Relaxed point defects in Ca3WO6 (P21/c)

Each is one defect in a periodic cell, named by the atoms that it adds and removes. Nearby atoms may have rearranged, and its site needn't be the most stable one. Unless it was free, the lattice is the bulk crystal's, which may come from another functional.

One O vacancy (Ca24O47W8, charge +2), loosely relaxed in r2SCAN:
79
Lattice="-11.0527 0 -0.0116 -5.4915 5.8141 7.9846 5.4915 5.8141 -7.9846" pbc="T T T"
Ca -5.555 5.792 -7.903
Ca 2.586 5.342 -6.186
Ca -2.559 5.469 -5.909
O 0.455 6.065 -5.854
O -4.754 6.207 -5.733
O -6.573 4.43 -4.834
O -0.903 4.189 -4.392
O -1.56 6.819 -4.283
W -5.513 5.698 -4.058
Ca -8.292 2.945 -3.994
W 0.051 5.832 -3.992
Ca -2.821 2.899 -3.93
O -6.043 7.477 -3.924
O 1.747 4.952 -3.791
O -3.895 5.023 -3.523
O 0.982 7.471 -3.527
O -6.238 5.401 -2.326
O -0.353 5.527 -2.134
Ca -8.495 6.177 -1.952
Ca -5.549 9.102 -1.951
Ca 0.038 3.193 -1.903
O -2.106 8.407 -1.866
Ca 0.127 9.054 -1.947
O -7.666 2.568 -1.802
Ca -2.551 6.054 -1.82
O -7.734 8.414 -1.768
O -2.155 2.506 -1.746
Ca -5.455 3.155 -1.733
O -4.285 7.631 -0.696
O -9.169 4.491 -0.56
O -3.692 4.447 -0.54
O -9.228 10.317 -0.54
O -3.709 10.308 -0.494
O -9.85 1.876 -0.377
O -4.295 1.823 -0.27
O -9.882 7.701 -0.332
Ca -5.52 5.836 -0.075
W -2.776 8.66 -0.079
W -8.265 2.892 0.007
W -8.307 8.737 0.045
W -2.73 2.874 0.06
Ca -10.949 5.744 0.126
O -1.133 3.881 0.298
O -1.215 9.678 0.318
O -6.654 3.891 0.357
O -1.853 7.016 0.422
O -6.717 9.733 0.434
O -7.365 1.299 0.58
O -7.351 7.131 0.559
O -1.796 1.301 0.759
O -3.401 8.848 1.73
O -8.859 3.248 1.804
O -3.323 3.259 1.837
Ca -11.14 8.328 1.826
O -8.922 9.067 1.849
Ca -11.061 2.629 1.89
Ca -5.527 2.578 1.96
Ca -8.063 5.478 2.024
Ca -5.666 8.373 2.045
Ca -2.728 5.559 2.087
O -4.971 6.121 2.168
O -10.228 6.194 2.261
O -12.009 4.379 3.246
O -12.481 6.996 3.449
O -6.425 4.213 3.462
O -7.091 6.841 3.652
Ca -8.197 2.935 3.976
Ca -13.68 2.96 3.994
W -5.492 5.825 4.009
W -11.034 5.85 3.972
O -3.891 4.831 4.346
O -9.575 4.68 4.474
O -4.561 7.443 4.518
O -10.089 7.388 4.704
O -11.8 5.482 5.718
O -6.058 5.525 5.818
Ca -8.332 6.086 5.908
Ca -13.98 6.176 5.982
Ca -11.098 5.821 7.891

One Ca vacancy (Ca23O48W8, charge -2), loosely relaxed in r2SCAN:
79
Lattice="-11.0527 0 -0.0116 -5.4915 5.8141 7.9846 5.4915 5.8141 -7.9846" pbc="T T T"
Ca 2.987 5.425 -6.059
Ca -2.712 5.467 -6.017
O 0.681 6.127 -5.785
O -4.834 6.127 -5.699
O -6.459 4.207 -4.573
O -0.943 4.23 -4.571
O -1.578 6.838 -4.452
O -7.1 6.828 -4.441
Ca 2.747 2.909 -3.994
W -5.524 5.83 -3.99
W 0.007 5.84 -4.004
O 1.534 4.777 -3.552
O -4.006 4.744 -3.514
O 0.893 7.424 -3.386
O -4.59 7.383 -3.32
O -6.216 5.49 -2.193
O -0.658 5.5 -2.205
Ca -8.396 6.154 -2.056
Ca 0.04 3.236 -1.958
Ca -5.448 3.268 -1.984
Ca -2.863 6.158 -2.03
Ca -5.43 9.07 -1.921
O -7.675 2.605 -1.814
O -2.183 2.606 -1.814
O -7.623 8.354 -1.814
O -2.127 8.428 -1.804
Ca 0.07 9.264 -1.678
O -9.203 4.549 -0.555
O -3.707 4.538 -0.574
O -9.11 10.282 -0.582
O -3.685 10.331 -0.546
O -9.87 1.936 -0.413
O -4.402 1.931 -0.402
O -9.851 7.706 -0.373
O -4.33 7.702 -0.405
W -8.314 2.915 -0.016
W -2.794 2.914 0
Ca -5.527 5.815 -0.012
Ca 0 5.813 0.001
W -8.257 8.715 -0.017
W -2.739 8.712 0.002
O -6.726 3.932 0.393
O -1.197 3.917 0.354
O -6.655 9.705 0.39
O -1.181 9.689 0.395
O -7.364 1.3 0.534
O -1.853 7.076 0.539
O -1.946 1.339 0.55
O -7.345 7.091 0.557
Ca -11.126 2.353 1.661
O -8.93 3.2 1.788
O -3.421 3.271 1.798
O -8.872 9.026 1.794
O -3.376 9.023 1.8
Ca -5.619 2.561 1.901
Ca -11.094 8.393 1.939
Ca -8.184 5.468 2.01
Ca -5.604 8.36 1.967
Ca -2.661 5.476 2.051
O -10.388 6.131 2.193
O -4.842 6.137 2.17
O -6.459 4.242 3.308
O -11.942 4.207 3.369
O -12.581 6.857 3.536
O -7.046 6.88 3.5
Ca -13.795 2.907 3.979
Ca -8.273 2.906 3.983
W -11.056 5.79 3.99
W -5.524 5.799 3.97
Ca -8.271 8.72 3.982
O -9.474 4.79 4.444
O -3.939 4.809 4.405
O -10.105 7.398 4.559
O -4.591 7.424 4.552
O -6.203 5.498 5.683
O -11.734 5.502 5.769
Ca -14.041 6.204 6.039
Ca -8.326 6.161 6.006
Ca -11.017 5.816 7.974

One W vacancy (Ca24O48W7, charge -6), relaxed in r2SCAN:
79
Lattice="-11.0527 0 -0.0116 -5.4915 5.8141 7.9846 5.4915 5.8141 -7.9846" pbc="T T T"
Ca 0.102 5.74 -7.858
O -5.217 5.969 -6.145
Ca 3.468 5.43 -5.746
Ca -3.155 5.555 -5.672
O 0.785 6.156 -5.714
O -0.809 4.184 -4.678
O -1.522 6.869 -4.576
O -6.678 3.783 -4.534
O -7.355 6.987 -4.298
Ca -2.601 2.911 -3.99
W -0.017 5.813 -3.995
Ca 2.565 8.714 -4
O -3.735 4.639 -3.705
O -4.411 7.843 -3.47
O 1.488 4.756 -3.416
O 0.773 7.443 -3.314
Ca -5.506 3.632 -2.638
O -0.819 5.469 -2.277
Ca -7.932 6.069 -2.331
Ca -3.507 6.195 -2.245
Ca -5.531 8.927 -1.959
Ca 0.106 3.362 -1.853
O -5.871 5.655 -1.856
O -2.074 2.561 -1.797
O -7.669 2.755 -1.827
O -7.798 8.403 -1.819
Ca 0.102 9.091 -1.826
O -2.041 8.23 -1.716
O -3.687 10.234 -0.785
O -9.776 1.857 -0.563
O -9.211 10.338 -0.564
O -4.389 1.969 -0.469
O -3.508 4.595 -0.464
O -9.267 4.544 -0.437
O -4.345 7.681 -0.314
O -9.942 7.77 -0.257
Ca -0.138 5.885 -0.133
W -8.29 2.905 -0.008
W -2.763 2.906 -0.002
W -8.29 8.72 -0.009
W -2.764 8.718 -0.004
Ca -5.443 5.677 0.194
O -6.638 9.669 0.239
O -1.184 9.758 0.307
O -7.313 1.267 0.419
O -2.019 1.216 0.458
O -1.136 3.842 0.462
O -6.803 3.954 0.546
O -7.369 7.102 0.546
O -1.84 7.205 0.779
O -3.485 9.209 1.709
Ca -5.632 2.45 1.847
O -8.911 3.056 1.81
O -3.453 3.251 1.792
Ca -5.628 8.349 1.82
O -8.782 9.036 1.802
Ca -8.364 5.415 1.928
Ca -11.049 8.513 1.941
Ca -2.48 5.386 2.023
O -10.622 6.107 2.118
O -4.611 6.242 2.323
Ca -11.075 2.178 2.619
O -6.26 4.211 3.25
O -7.031 6.788 3.362
O -11.989 4.193 3.553
O -12.723 6.698 3.796
Ca -2.941 8.623 3.897
W -11.036 5.813 3.983
W -5.509 5.813 3.989
Ca -8.078 3.002 4.081
O -9.348 4.927 4.171
O -10.082 7.432 4.414
O -3.988 4.838 4.616
O -4.759 7.415 4.729
O -6.407 5.384 5.655
O -11.449 5.519 5.849
Ca -13.707 6.21 6.039
Ca -8.539 6.239 5.955
Ca -5.576 5.948 7.785

One W vacancy (Ca24O48W7, charge -5, atomic moments summing to 0.9 μB), relaxed in r2SCAN:
79
Lattice="-11.0527 0 -0.0116 -5.4915 5.8141 7.9846 5.4915 5.8141 -7.9846" pbc="T T T"
Ca 0.113 5.742 -7.86
O -5.183 5.942 -6.086
Ca 3.391 5.406 -5.742
Ca -3.044 5.549 -5.74
O 0.805 6.17 -5.704
O -0.858 4.221 -4.712
O -1.505 6.896 -4.562
O -6.686 3.788 -4.537
O -7.307 6.948 -4.259
Ca -2.621 2.918 -3.986
W -0.017 5.813 -3.995
Ca 2.585 8.707 -4.005
O -3.782 4.679 -3.749
O -4.403 7.84 -3.466
O 1.47 4.729 -3.429
O 0.822 7.404 -3.28
Ca -5.545 3.596 -2.625
O -0.84 5.454 -2.287
Ca -8.039 6.076 -2.265
Ca -3.432 6.22 -2.25
Ca -5.531 8.938 -1.964
O -5.905 5.681 -1.913
O -2.076 2.56 -1.798
O -7.685 2.73 -1.828
Ca 0.109 3.344 -1.841
O -7.805 8.419 -1.824
Ca 0.117 9.083 -1.829
O -2.023 8.231 -1.711
O -3.68 10.233 -0.788
O -9.788 1.849 -0.519
O -4.379 1.959 -0.467
O -9.266 4.542 -0.46
O -3.527 4.584 -0.494
O -9.224 10.341 -0.542
O -4.336 7.675 -0.339
O -9.931 7.757 -0.261
Ca -0.149 5.883 -0.131
W -8.29 2.905 -0.009
W -2.764 2.905 -0.004
W -8.29 8.719 -0.009
W -2.764 8.719 -0.003
Ca -5.431 5.694 0.17
O -6.649 9.683 0.243
O -1.192 9.764 0.333
O -7.314 1.269 0.442
O -1.998 1.227 0.488
O -1.148 3.852 0.461
O -6.792 3.961 0.503
O -7.356 7.098 0.524
O -1.847 7.206 0.782
O -3.505 9.208 1.705
Ca -5.635 2.466 1.835
O -8.895 3.081 1.81
O -3.45 3.251 1.791
Ca -5.644 8.356 1.823
O -8.774 9.021 1.805
Ca -8.355 5.434 1.934
Ca -11.049 8.503 1.947
Ca -2.489 5.39 2.032
O -10.624 6.1 2.118
O -4.63 6.246 2.312
Ca -11.035 2.216 2.607
O -6.277 4.228 3.236
O -7.031 6.809 3.387
O -11.983 4.181 3.561
O -12.723 6.69 3.793
Ca -2.945 8.6 3.886
W -11.035 5.813 3.983
W -5.509 5.813 3.989
Ca -8.073 3.025 4.092
O -9.348 4.935 4.173
O -10.088 7.445 4.405
O -3.987 4.816 4.591
O -4.741 7.397 4.743
O -6.387 5.38 5.668
O -11.447 5.526 5.849
Ca -8.53 6.236 5.947
Ca -13.716 6.192 6.033
Ca -5.587 5.929 7.81

One interstitial O atom (Ca24O49W8, charge -2), loosely relaxed in r2SCAN:
81
Lattice="-11.0527 0 -0.0116 -5.4915 5.8141 7.9846 5.4915 5.8141 -7.9846" pbc="T T T"
Ca -5.519 5.82 -7.927
Ca -2.658 5.57 -6.069
Ca 2.779 5.531 -5.899
O 0.563 6.116 -5.844
O -4.855 6.187 -5.747
O -0.932 4.196 -4.557
O -6.44 4.252 -4.637
O -1.561 6.872 -4.49
O -7.099 6.85 -4.381
Ca -8.269 2.942 -4.001
Ca -2.818 2.962 -4.043
W -5.536 5.822 -3.985
W -0.028 5.806 -3.987
Ca -8.299 8.713 -3.933
O 1.618 4.895 -3.773
O -3.979 4.807 -3.511
O -4.61 7.434 -3.382
O 0.871 7.433 -3.412
O -0.7 5.501 -2.252
O -6.153 5.497 -2.202
Ca -0.051 2.984 -2.012
Ca -8.402 6.044 -1.993
O -7.618 2.682 -1.89
Ca -5.385 3.231 -1.899
Ca -2.927 6.147 -1.937
Ca -5.446 9.056 -1.918
Ca 0.093 9.081 -1.871
O -2.249 2.667 -1.799
O -2.153 8.405 -1.842
O -7.623 8.315 -1.706
O -9.606 4.207 -1.084
O -9.224 10.31 -0.563
O -3.71 10.294 -0.617
O -4.201 1.764 -0.46
O -9.825 1.872 -0.383
O -3.705 4.521 -0.437
O -9.82 7.67 -0.363
O -4.352 7.675 -0.368
W -8.235 3.207 -0.116
Ca -10.957 5.711 -0.065
Ca -5.576 0.073 -0.046
W -2.764 8.718 -0.041
W -2.784 2.898 0.05
O -7.948 5.153 0.125
Ca -5.738 5.727 0.082
W -8.274 8.732 0.073
O -6.316 3.494 0.191
O -1.159 9.698 0.32
O -7.452 1.277 0.386
O -6.741 9.854 0.413
O -1.227 3.944 0.452
O -1.837 7.076 0.462
O -1.76 1.339 0.61
O -7.272 7.396 0.914
O -8.819 3.279 1.729
Ca -11.04 2.585 1.847
O -3.429 3.155 1.845
O -3.305 9.048 1.772
O -9.043 9.153 1.806
Ca -11.177 8.326 1.883
Ca -5.524 8.451 1.946
Ca -5.674 2.499 2.027
Ca -2.672 5.452 1.955
O -10.459 6.093 2.156
O -4.893 6.117 2.226
Ca -8.246 5.583 2.258
O -11.981 4.197 3.392
O -6.448 4.25 3.46
O -12.601 6.86 3.476
O -7.048 6.882 3.774
Ca -8.29 2.891 3.963
W -11.094 5.807 3.969
W -5.465 5.806 4.029
O -9.483 4.801 4.362
O -3.947 4.774 4.495
O -10.119 7.395 4.513
O -4.487 7.406 4.506
O -11.719 5.494 5.741
O -6.097 5.558 5.855
Ca -8.348 6.192 5.904
Ca -13.907 6.293 6.173

One interstitial O atom (Ca24O49W8, charge -1, atomic moments summing to 0.9 μB), loosely relaxed in r2SCAN:
81
Lattice="-11.0527 0 -0.0116 -5.4915 5.8141 7.9846 5.4915 5.8141 -7.9846" pbc="T T T"
Ca -5.527 5.822 -7.952
Ca -2.677 5.524 -6.041
Ca 2.792 5.534 -5.904
O 0.569 6.098 -5.823
O -4.87 6.19 -5.774
O -0.941 4.193 -4.551
O -6.46 4.258 -4.628
O -1.578 6.86 -4.484
O -7.112 6.844 -4.378
Ca -8.285 2.932 -4.032
Ca -2.812 2.946 -4.025
W -5.535 5.832 -4.002
W -0.044 5.802 -3.986
Ca -8.281 8.723 -3.931
O 1.575 4.85 -3.675
O -3.974 4.81 -3.564
O 0.866 7.442 -3.457
O -4.616 7.445 -3.412
O -6.118 5.511 -2.205
O -0.717 5.519 -2.243
Ca 0.004 3.134 -2.03
Ca -8.383 6.042 -2.009
Ca -2.946 6.164 -1.984
O -7.665 2.73 -1.882
Ca -5.401 3.243 -1.91
Ca -5.444 9.07 -1.934
Ca 0.093 9.076 -1.89
O -2.181 2.648 -1.794
O -2.145 8.399 -1.826
O -7.618 8.319 -1.732
O -9.644 4.302 -0.802
O -9.225 10.296 -0.584
O -3.71 10.312 -0.619
O -4.226 1.795 -0.466
O -3.705 4.511 -0.49
O -9.829 1.869 -0.441
O -9.808 7.646 -0.393
O -4.355 7.696 -0.39
W -8.264 3.042 -0.076
Ca -5.563 0.065 -0.033
W -2.773 2.898 0.033
O -7.776 4.947 0.021
Ca -0.045 5.801 -0.035
W -8.274 8.721 0.045
W -2.769 8.738 -0.032
Ca -5.607 5.771 0.054
O -6.323 3.47 0.289
O -1.162 9.706 0.333
O -7.484 1.248 0.369
O -6.744 9.831 0.414
O -1.252 3.963 0.47
O -1.884 7.104 0.53
O -1.771 1.334 0.599
O -7.278 7.319 0.823
O -3.405 3.159 1.841
O -8.826 3.257 1.751
O -9.01 9.109 1.797
O -3.347 9.081 1.769
Ca -11.069 2.609 1.87
Ca -11.171 8.358 1.916
Ca -5.557 8.439 1.93
Ca -2.677 5.439 2.019
Ca -5.585 2.518 2.147
Ca -8.235 5.557 2.203
O -10.445 6.117 2.161
O -4.893 6.126 2.22
O -11.962 4.206 3.408
O -6.452 4.251 3.465
O -12.603 6.857 3.513
O -7.067 6.866 3.724
Ca -8.284 2.901 3.976
W -11.07 5.821 3.975
W -5.48 5.823 4.026
O -9.464 4.822 4.357
O -3.936 4.79 4.454
O -10.123 7.417 4.529
O -4.521 7.42 4.525
O -11.702 5.509 5.752
O -6.1 5.538 5.837
Ca -8.338 6.193 5.913
Ca -13.909 6.25 6.074

One interstitial Ca atom (Ca25O48W8, charge +2), loosely relaxed in r2SCAN:
81
Lattice="-11.0527 0 -0.0116 -5.4915 5.8141 7.9846 5.4915 5.8141 -7.9846" pbc="T T T"
Ca 2.901 5.445 -6.008
Ca -2.727 5.499 -6.044
O -4.986 5.905 -5.817
O 0.77 6.211 -5.788
O -0.951 4.277 -4.916
O -6.557 4.132 -4.566
O -1.497 6.923 -4.618
O -7.136 6.768 -4.398
W -0.056 5.761 -4.125
Ca -2.669 2.957 -3.954
W -5.608 5.647 -3.991
Ca 2.726 8.665 -4.026
Ca -2.705 8.716 -3.934
O -4.059 4.661 -3.598
O -4.633 7.341 -3.581
O 1.437 4.708 -3.546
O 0.818 7.255 -3.173
O -1.05 5.221 -2.55
O -6.151 5.479 -2.183
Ca -8.383 6.099 -2.056
Ca -3.154 6.115 -2.131
Ca -5.453 9.02 -1.958
Ca 0.232 9.205 -1.994
Ca -5.446 3.21 -1.869
Ca 0.1 3.277 -1.888
O -7.726 8.388 -1.854
O -7.74 2.685 -1.791
O -2.097 2.518 -1.748
O -1.904 8.153 -1.706
Ca -0.452 6.465 -0.886
O -3.803 4.446 -0.646
O -9.308 4.563 -0.577
O -3.637 10.252 -0.622
O -4.239 7.631 -0.499
O -9.148 10.386 -0.535
O -4.322 1.885 -0.331
O -9.885 7.801 -0.314
O -9.915 1.983 -0.236
Ca 0.01 0.04 -0.045
W -8.28 2.917 -0.007
W -2.762 2.929 -0.005
Ca -5.497 5.804 0.019
W -8.237 8.736 -0.023
W -2.726 8.703 0.023
Ca -5.448 11.591 0.041
O -1.322 4.187 0.206
O -6.621 9.693 0.241
O -1.214 9.8 0.389
O -7.349 1.347 0.491
O -6.779 3.991 0.463
O -7.33 7.114 0.515
O -1.766 1.403 0.651
O -1.748 7.192 0.785
Ca -10.582 4.71 1.241
O -8.948 3.305 1.846
O -3.352 3.288 1.798
Ca -5.641 8.358 1.848
Ca -11 8.465 1.847
O -3.437 9.026 1.756
O -8.761 9.05 1.785
Ca -5.586 2.594 1.912
Ca -7.919 5.531 2.116
Ca -2.621 5.496 2.113
Ca -11.13 2.229 2.195
O -4.844 6.152 2.222
O -10.126 6.406 2.437
O -11.807 4.292 3.229
O -6.379 4.24 3.466
O -6.967 6.912 3.613
O -12.566 6.798 3.737
W -5.43 5.853 4.026
Ca -2.798 8.68 3.954
W -10.942 5.904 4.133
O -3.888 4.773 4.427
O -9.469 4.738 4.503
O -4.507 7.369 4.698
O -10.016 7.405 4.788
O -11.63 5.454 5.849
O -6.125 5.499 5.789
Ca -13.793 6.146 5.932
Ca -8.308 6.14 5.969

One interstitial W atom (Ca24O48W9, charge +6), loosely relaxed in r2SCAN:
81
Lattice="-11.0527 0 -0.0116 -5.4915 5.8141 7.9846 5.4915 5.8141 -7.9846" pbc="T T T"
Ca -2.802 5.449 -6.017
Ca 2.945 5.374 -5.923
O -5.081 5.953 -5.771
O 0.881 6.357 -5.665
O -0.892 4.335 -5.044
O -1.51 6.936 -4.638
O -6.509 4.083 -4.443
O -7.234 6.694 -4.249
W -0.081 5.744 -4.107
Ca 2.391 8.433 -3.956
Ca -2.539 3.086 -3.946
W -5.591 5.682 -3.942
Ca -2.757 8.7 -3.877
O -4.037 4.695 -3.577
O 1.395 4.661 -3.491
O -4.694 7.362 -3.512
O 0.701 7.196 -3.008
O -1.111 5.139 -2.569
Ca -5.421 3.215 -2.161
O -6.112 5.432 -2.111
Ca -3.166 6.127 -2.05
Ca 0.084 3.214 -1.981
Ca -8.345 6.072 -2.028
O -7.829 8.409 -1.865
Ca 0.127 9.252 -1.924
O -7.708 2.727 -1.766
Ca -5.555 8.866 -1.829
O -2.153 2.563 -1.688
O -1.965 8.159 -1.736
Ca -0.428 6.511 -0.959
O -3.667 10.187 -0.816
O -4.501 1.914 -0.378
O -3.629 4.492 -0.445
O -9.578 4.802 -0.387
O -4.279 7.58 -0.414
O -9.126 10.462 -0.42
O -9.962 7.929 -0.286
O -9.891 2.068 -0.242
Ca -11.036 0.06 -0.025
W -8.185 2.73 -0.034
W -2.957 2.787 -0.017
W -8.288 8.729 -0.009
W -2.753 8.7 0.001
Ca -5.536 5.732 0.056
O -6.63 9.676 0.174
Ca -5.315 11.441 0.206
O -0.994 4.117 0.404
O -1.258 9.823 0.385
O -7.307 1.281 0.525
O -7.356 7.097 0.465
O -1.879 1.311 0.582
O -7.012 4.001 0.635
O -1.784 7.204 0.729
W -10.5 4.609 1.207
O -3.497 9.109 1.712
O -3.196 3.205 1.824
O -9.264 3.391 1.836
Ca -5.649 8.32 1.778
Ca -11.018 8.498 1.834
O -8.732 8.99 1.833
O -10.214 6.247 1.894
Ca -5.626 2.632 2.038
Ca -2.661 5.488 2.001
Ca -7.867 5.672 2.233
O -4.878 6.108 2.235
Ca -11.576 2.159 2.259
O -11.574 4.369 2.935
O -6.416 4.259 3.544
O -12.512 6.737 3.629
O -6.878 6.996 3.722
Ca -2.816 8.646 3.874
W -5.375 5.845 4.06
W -10.922 5.896 4.138
O -9.326 4.922 4.18
O -3.88 4.695 4.406
O -9.991 7.451 4.416
O -4.366 7.291 4.753
O -11.487 5.457 5.794
O -6.061 5.561 5.833
Ca -13.774 5.953 5.885
Ca -8.207 6.098 5.877

One interstitial W atom (Ca24O48W9, charge +5, atomic moments summing to 0.9 μB), loosely relaxed in r2SCAN:
81
Lattice="-11.0527 0 -0.0116 -5.4915 5.8141 7.9846 5.4915 5.8141 -7.9846" pbc="T T T"
Ca -2.771 5.445 -6.043
Ca 2.944 5.409 -5.939
O -5.038 5.849 -5.77
O 0.865 6.349 -5.7
O -0.883 4.327 -5.03
O -1.511 6.927 -4.633
O -6.534 4.058 -4.467
O -7.189 6.694 -4.269
W -0.065 5.759 -4.113
Ca 2.478 8.477 -4.027
Ca -2.53 3.07 -3.927
W -5.61 5.609 -3.94
Ca -2.73 8.705 -3.884
O -4.054 4.639 -3.546
O 1.415 4.689 -3.505
O -4.66 7.324 -3.538
O 0.736 7.221 -3.051
O -1.09 5.157 -2.574
Ca -5.422 3.182 -2.067
O -6.132 5.414 -2.118
Ca -3.152 6.128 -2.09
Ca -8.359 6.082 -1.997
Ca 0.129 3.254 -1.946
O -7.821 8.422 -1.881
Ca -5.53 8.897 -1.867
Ca 0.179 9.242 -1.931
O -7.78 2.751 -1.768
O -2.065 2.52 -1.678
O -1.937 8.167 -1.726
Ca -0.421 6.494 -0.933
O -3.654 10.216 -0.774
O -3.699 4.422 -0.597
O -4.38 1.821 -0.424
O -9.523 4.696 -0.416
O -4.26 7.595 -0.446
O -9.138 10.448 -0.438
O -9.939 7.893 -0.284
O -9.932 2.068 -0.168
Ca -0.008 0.074 -0.011
W -8.232 2.818 -0.018
W -2.903 2.801 -0.017
Ca -5.491 5.744 0.046
W -8.273 8.728 -0.023
W -2.739 8.711 0.006
O -6.626 9.674 0.18
Ca -5.353 11.464 0.172
O -1.106 4.232 0.326
O -7.338 7.093 0.431
O -1.243 9.824 0.4
O -7.333 1.348 0.537
O -6.932 4.02 0.568
O -1.795 1.429 0.718
O -1.782 7.216 0.754
W -10.607 4.577 1.191
O -3.497 9.11 1.713
O -3.348 3.298 1.767
O -9.169 3.471 1.836
Ca -5.654 8.325 1.779
Ca -10.996 8.463 1.843
O -8.709 8.976 1.825
Ca -5.642 2.634 2.003
Ca -2.656 5.517 2.07
O -10.268 6.19 2.05
Ca -7.925 5.638 2.154
O -4.871 6.141 2.236
Ca -11.265 2.14 2.367
O -11.691 4.349 2.987
O -6.429 4.258 3.499
O -12.554 6.771 3.692
O -6.942 6.949 3.685
Ca -2.847 8.653 3.88
W -5.42 5.841 4.044
W -10.959 5.879 4.14
O -9.417 4.828 4.297
O -3.898 4.712 4.398
O -9.994 7.417 4.461
O -4.44 7.314 4.744
O -11.561 5.448 5.808
O -6.091 5.531 5.822
Ca -13.813 6.012 5.888
Ca -8.25 6.108 5.851

O in place of one Ca atom (Ca23O49W8, charge +2), loosely relaxed in r2SCAN:
80
Lattice="-11.0527 0 -0.0116 -5.4915 5.8141 7.9846 5.4915 5.8141 -7.9846" pbc="T T T"
Ca 0.005 5.771 -7.932
Ca -2.769 5.319 -6.061
Ca 2.879 5.484 -6.101
O -4.832 6.205 -5.841
O 0.648 6.034 -5.675
O -6.505 4.263 -4.68
O -7.041 6.874 -4.61
O -1.783 6.703 -4.439
O -0.689 4.113 -4.35
W -5.578 5.829 -4.093
W -0.211 5.95 -3.976
Ca -8.311 8.562 -3.88
O -3.972 4.793 -3.69
O 0.675 7.535 -3.542
O -4.636 7.41 -3.427
O 1.711 4.842 -3.196
O -6.078 5.459 -2.294
O -0.676 5.564 -2.185
Ca -0.045 3.189 -2.069
O -8.742 5.351 -2.041
Ca -2.975 6.157 -2.026
Ca -5.36 9.119 -1.989
Ca -5.375 3.227 -1.934
Ca 0.006 9.109 -1.929
O -7.603 2.529 -1.764
O -2.254 2.625 -1.813
O -2.207 8.411 -1.842
O -7.577 8.498 -1.731
O -9.219 4.622 -0.96
O -9.831 1.989 -0.467
O -3.75 4.529 -0.513
O -3.674 10.348 -0.545
O -9.123 10.414 -0.47
O -4.355 7.725 -0.39
O -9.928 7.867 -0.334
O -4.389 1.939 -0.245
Ca -11.016 5.895 -0.06
Ca -5.653 5.882 -0.077
Ca -10.995 0.044 -0.044
W -8.168 2.724 0.036
W -2.764 2.948 0.004
W -8.263 8.675 -0.038
W -2.762 8.717 -0.012
O -1.191 3.992 0.336
O -1.191 9.772 0.337
O -6.78 3.954 0.368
O -1.795 1.339 0.465
O -1.826 7.138 0.549
O -6.748 9.776 0.541
O -7.311 1.29 0.718
O -7.379 7.172 0.687
O -9.02 3.387 1.616
O -8.93 8.987 1.843
O -3.352 9.042 1.806
Ca -11.214 2.62 1.907
Ca -5.433 2.681 1.947
O -3.237 3.191 1.856
Ca -11.116 8.405 1.866
Ca -2.657 5.462 2.048
Ca -5.567 8.37 1.96
Ca -8.179 5.519 2.124
O -10.438 6.129 2.183
O -4.915 6.06 2.156
O -6.485 4.207 3.402
O -11.969 4.208 3.5
O -12.624 6.808 3.62
O -7.048 6.843 3.644
Ca -8.319 2.899 3.897
W -11.025 5.818 3.98
W -5.485 5.788 3.964
Ca -13.741 8.713 3.987
Ca -8.266 8.714 3.964
O -3.965 4.696 4.371
O -9.447 4.787 4.358
O -4.506 7.364 4.506
O -10.095 7.403 4.569
O -11.602 5.538 5.821
O -6.095 5.528 5.782
Ca -13.844 6.051 5.809
Ca -8.321 6.136 5.919

O in place of one Ca atom (Ca23O49W8, charge -2), loosely relaxed in r2SCAN:
80
Lattice="-11.0527 0 -0.0116 -5.4915 5.8141 7.9846 5.4915 5.8141 -7.9846" pbc="T T T"
Ca -3.005 5.644 -6.372
Ca 3.129 5.411 -6.115
O 0.745 6.04 -5.745
O -5.058 6.14 -5.685
O -6.466 4.141 -4.561
O -0.865 4.079 -4.475
O -1.636 6.688 -4.512
O -7.218 6.74 -4.304
W -0.024 5.808 -4.03
Ca -2.753 8.648 -3.976
Ca 2.686 8.664 -3.986
W -5.584 5.79 -3.931
O -4.086 4.707 -3.462
O 1.484 4.716 -3.455
O 0.822 7.392 -3.4
O -4.615 7.34 -3.315
Ca -0.113 3.207 -2.365
O -0.692 5.479 -2.201
O -6.271 5.435 -2.146
Ca -8.427 6.119 -2.065
Ca -2.883 6.091 -2.012
Ca -5.464 3.221 -1.93
Ca -5.436 9.038 -1.913
O -7.812 2.621 -1.808
O -2.243 2.648 -1.826
O -7.635 8.32 -1.803
O -2.08 8.358 -1.802
Ca 0.1 9.312 -1.647
O -3.787 4.509 -0.559
O -9.012 10.313 -0.596
O -3.642 10.291 -0.606
O -4.354 1.86 -0.407
O -10.251 2.527 -0.393
O -4.304 7.659 -0.408
O -8.956 4.73 -0.274
O -9.845 7.719 -0.346
O -9.512 1.268 -0.247
W -8.254 2.913 0.005
W -2.799 2.915 0.007
Ca -5.57 5.802 0.003
Ca 0.025 5.769 -0.048
W -8.227 8.698 -0.007
W -2.72 8.682 -0.02
Ca -5.461 11.567 0.046
O -6.665 3.841 0.372
O -6.602 9.653 0.369
O -1.163 9.689 0.381
O -1.331 4.037 0.476
O -7.138 1.35 0.551
O -1.873 1.4 0.575
O -1.814 7.081 0.574
O -7.332 7.127 0.651
Ca -11.196 2.486 1.804
O -8.9 3.029 1.815
O -3.464 3.227 1.813
O -3.361 9.033 1.772
O -8.913 9.12 1.765
Ca -5.606 2.5 1.924
Ca -11.1 8.367 1.895
Ca -8.25 5.419 1.989
Ca -2.665 5.437 2.02
Ca -5.577 8.326 1.962
O -10.456 6.092 2.189
O -4.872 6.077 2.166
O -6.511 4.204 3.273
O -11.974 4.149 3.433
O -7.088 6.862 3.531
O -12.654 6.761 3.634
Ca -8.333 8.752 3.906
W -5.58 5.746 3.954
W -11.053 5.758 3.992
Ca -2.759 8.724 3.958
O -9.47 4.744 4.382
O -4.041 4.697 4.446
O -4.557 7.332 4.483
O -10.131 7.376 4.534
O -6.267 5.489 5.673
O -11.643 5.473 5.804
Ca -13.908 6.121 5.834
Ca -8.379 6.189 5.951
